Relaxed surfaces of LaO2 (C2/m)

Miller indices refer to the conventional cell with roughly a = 6.9 Å, b = 4.1 Å, c = 6.7 Å, beta = 98.0°. A slab's termination, or an adsorbate's site, needn't be the most stable one. Unless it was free, the lattice is the bulk crystal's, which may come from another functional.

A (010) slab (8 La and 16 O atoms), relaxed in r2SCAN:
24
Lattice="6.6838 0 0 0.9286 6.7469 0 0 0 21.8293" pbc="T T F"
O 7.009 6.236 6.571
O 0.505 0.461 6.734
La 5.117 2.031 6.73
O 2.808 2.418 6.688
O 4.786 4.331 6.685
La 2.487 4.719 6.742
La 1.963 1.359 8.587
La 5.653 5.396 8.575
O 4.433 1.059 8.656
O 6.599 2.898 8.656
O 1.03 3.877 8.666
O 3.199 5.692 8.668
O 0.563 0.495 10.724
O 2.727 2.319 10.722
O 4.899 4.431 10.728
O 7.061 6.262 10.722
La 5.191 2.02 10.803
La 2.434 4.734 10.806
O 4.336 0.961 12.696
La 2.031 1.348 12.651
O 1.018 3.861 12.729
La 5.593 5.405 12.651
O 3.285 5.795 12.7
O 6.588 2.881 12.76

A (010) slab with H2O added as an adsorbate (2 H, 8 La and 17 O atoms), relaxed in r2SCAN with the first 6 atoms held:
27
Lattice="6.6838 0 0 0.9286 6.7469 0 0 0 21.8293" pbc="T T F"
O 7.009 6.236 6.571
O 0.505 0.461 6.734
La 5.117 2.031 6.73
O 2.808 2.418 6.688
O 4.786 4.331 6.685
La 2.487 4.719 6.742
La 1.962 1.357 8.601
O 6.602 2.892 8.644
La 5.658 5.397 8.575
O 4.429 1.071 8.652
O 1.032 3.866 8.679
O 3.194 5.681 8.68
O 0.506 0.51 10.708
La 5.142 2.076 10.742
O 2.746 2.258 10.748
O 4.936 4.388 10.681
O 7.009 6.284 10.725
La 2.496 4.727 10.808
O 0.988 3.754 12.587
O 3.457 5.835 12.583
La 1.793 1.306 12.733
La 5.729 5.416 12.708
O 6.464 2.933 12.812
O 4.304 1.225 13
H 5.032 1.446 13.594
O 0.941 6.632 13.775
H 1.545 5.888 13.907

A (010) slab with H2O added as an adsorbate (2 H, 8 La and 17 O atoms), relaxed in r2SCAN with the first 6 atoms held:
27
Lattice="6.6838 0 0 0.9286 6.7469 0 0 0 21.8293" pbc="T T F"
O 7.009 6.236 6.571
O 0.505 0.461 6.734
La 5.117 2.031 6.73
O 2.808 2.418 6.688
O 4.786 4.331 6.685
La 2.487 4.719 6.742
La 1.986 1.361 8.598
La 5.649 5.412 8.571
O 4.453 1.067 8.656
O 6.606 2.907 8.659
O 1.035 3.882 8.658
O 3.187 5.685 8.675
O 0.595 0.515 10.743
O 2.817 2.306 10.705
O 4.83 4.492 10.72
O 7.093 6.292 10.737
La 5.251 2.077 10.843
La 2.411 4.696 10.768
O 0.603 3.525 12.069
La 5.6 5.414 12.625
O 4.314 0.913 12.679
La 2.056 1.364 12.654
O 3.219 5.704 12.805
O 6.344 2.944 13.041
H 3.182 4.334 13.561
H 4.13 3.028 13.844
O 3.224 3.363 13.911

A (010) slab with H2O added as an adsorbate (2 H, 8 La and 17 O atoms), relaxed in r2SCAN with the first 6 atoms held:
27
Lattice="6.6838 0 0 0.9286 6.7469 0 0 0 21.8293" pbc="T T F"
O 7.009 6.236 6.571
O 0.505 0.461 6.734
La 5.117 2.031 6.73
O 2.808 2.418 6.688
O 4.786 4.331 6.685
La 2.487 4.719 6.742
La 1.963 1.351 8.582
La 5.638 5.394 8.592
O 4.447 1.062 8.664
O 6.598 2.908 8.65
O 1.026 3.88 8.667
O 3.186 5.671 8.673
O 2.772 2.358 10.648
O 0.638 0.485 10.722
La 5.171 2.072 10.745
O 7.132 6.276 10.697
O 4.841 4.513 10.76
La 2.446 4.659 10.791
O 7.026 3.324 12.017
O 4.25 0.984 12.583
La 1.958 1.381 12.679
La 5.877 5.502 12.696
O 1.298 3.799 13.033
O 3.415 5.63 13.022
H 2.694 5.335 13.589
O 0.039 0.231 13.755
H 6.056 0.92 13.879

A (010) slab with H2O added as an adsorbate (2 H, 8 La and 17 O atoms), relaxed in r2SCAN with the first 6 atoms held:
27
Lattice="6.6838 0 0 0.9286 6.7469 0 0 0 21.8293" pbc="T T F"
O 7.009 6.236 6.571
O 0.505 0.461 6.734
La 5.117 2.031 6.73
O 2.808 2.418 6.688
O 4.786 4.331 6.685
La 2.487 4.719 6.742
O 4.449 1.054 8.649
La 1.972 1.35 8.584
O 6.605 2.903 8.631
La 5.638 5.393 8.583
O 1.032 3.875 8.672
O 3.176 5.684 8.677
O 0.563 0.499 10.729
La 5.23 2.068 10.731
O 2.834 2.289 10.687
O 4.832 4.451 10.707
O 7.06 6.277 10.741
La 2.403 4.72 10.842
O 7.123 3.349 11.925
La 2.106 1.405 12.626
La 5.586 5.434 12.644
O 3.349 5.89 12.645
O 4.454 1.104 12.784
O 1.124 3.704 13.189
H 4.979 2.412 13.724
H 6.285 3.214 14.09
O 5.306 3.257 14.157

A (010) slab with H2O added as an adsorbate (2 H, 8 La and 17 O atoms), relaxed in r2SCAN with the first 6 atoms held:
27
Lattice="6.6838 0 0 0.9286 6.7469 0 0 0 21.8293" pbc="T T F"
O 7.009 6.236 6.571
O 0.505 0.461 6.734
La 5.117 2.031 6.73
O 2.808 2.418 6.688
O 4.786 4.331 6.685
La 2.487 4.719 6.742
La 1.96 1.354 8.591
La 5.642 5.394 8.596
O 4.445 1.065 8.671
O 6.597 2.906 8.659
O 1.028 3.883 8.665
O 3.191 5.678 8.671
O 0.626 0.471 10.722
O 2.755 2.356 10.668
O 7.119 6.258 10.702
La 5.176 2.065 10.767
O 4.836 4.512 10.76
La 2.45 4.664 10.785
O 6.939 3.225 12.128
O 4.248 0.967 12.598
La 1.951 1.37 12.693
La 5.872 5.486 12.708
O 1.295 3.825 12.978
O 3.397 5.618 13.02
H 2.682 5.351 13.609
O 6.712 0.219 13.744
H 6.033 0.908 13.805

A (010) slab (8 La and 16 O atoms), relaxed in r2SCAN with the first 6 atoms held:
24
Lattice="6.6838 0 0 0.9286 6.7469 0 0 0 21.8293" pbc="T T F"
O 7.009 6.236 6.571
O 0.505 0.461 6.734
La 5.117 2.031 6.73
O 2.808 2.418 6.688
O 4.786 4.331 6.685
La 2.487 4.719 6.742
La 1.971 1.351 8.591
O 6.609 2.901 8.638
La 5.641 5.395 8.573
O 4.449 1.063 8.661
O 1.037 3.878 8.674
O 3.187 5.696 8.668
O 2.801 2.303 10.715
O 4.833 4.46 10.709
O 7.066 6.252 10.712
O 0.573 0.472 10.755
La 5.248 2.065 10.755
La 2.406 4.703 10.857
O 6.971 3.2 12.119
La 2.116 1.375 12.643
La 5.628 5.452 12.603
O 4.436 1.022 12.703
O 3.38 5.843 12.714
O 1.254 3.876 13
